Relaxed point defects in HfGe2O6 (C2/c)

Each is one defect in a periodic cell, named by the atoms that it adds and removes. Nearby atoms may have rearranged, and its site needn't be the most stable one. Unless it was free, the lattice is the bulk crystal's, which may come from another functional.

One O vacancy (Ge16Hf8O47), relaxed in r2SCAN:
71
Lattice="-10.1874 0 0.0137 -1.8772 9.2965 5.3284 0 18.5931 0" pbc="T T T"
O -6.466 9.241 0.132
O -6.484 18.418 0.125
O -1.455 4.799 0.318
O -1.421 14.101 0.271
O -9.213 8.755 0.65
O -4.17 4.073 0.718
O -4.127 13.412 0.735
O -9.242 18.033 0.665
O -9.147 11.638 1.068
O -9.129 2.257 1.19
Ge -8.574 13.289 1.175
O -4.074 6.883 1.263
Ge -7.565 8.536 1.278
Ge -3.482 8.51 1.305
Hf -10.607 10.328 1.305
O -4.086 16.234 1.266
Ge -7.602 17.789 1.307
Ge -3.513 17.863 1.301
Hf -0.456 19.606 1.291
Ge -8.665 3.907 1.429
Ge -2.522 3.904 1.368
Hf -5.594 5.634 1.351
O -1.935 11.573 1.448
Ge -2.472 13.214 1.358
Hf -5.565 14.948 1.403
O -1.962 20.864 1.442
O -7.101 6.887 1.47
O -7.14 16.143 1.559
O -1.829 8.704 1.94
O -1.858 18.027 1.94
O -7.006 4.094 2.044
O -6.961 13.356 2.002
O -4.52 9.464 2.332
O -4.532 18.814 2.344
O -9.652 13.965 2.411
O -9.76 23.116 2.656
O -7.398 9.355 2.797
O -7.421 18.665 2.793
O -2.368 13.877 2.961
O -2.426 23.155 2.982
O -10.129 9.797 3.307
O -10.169 19.168 3.32
O -5.096 14.521 3.408
O -5.151 23.834 3.388
O -10.086 16.335 3.841
O -4.989 11.71 3.904
Ge -8.519 19.364 3.948
Hf -1.407 8.27 3.972
Ge -8.492 10.019 3.976
Ge -4.431 10.075 3.951
Hf -6.528 12.932 4.015
Ge -9.575 14.688 3.999
Ge -3.446 14.733 4.035
Hf -1.393 17.606 3.956
Ge -4.442 19.381 3.981
O -5.027 21.007 3.964
Ge -3.51 24.071 4.004
O -3.023 7.133 4.07
O -2.92 16.378 4.103
Hf -6.536 22.267 4.063
O -10.304 25.39 4.09
O -8.021 11.662 4.206
O -8.052 21.011 4.178
Ge -9.72 23.755 4.301
O -2.782 9.886 4.601
O -2.786 19.2 4.615
O -7.931 14.496 4.663
O -7.969 23.778 4.751
O -5.485 9.176 5.009
O -5.458 18.407 5.006
O -10.649 13.982 5.196
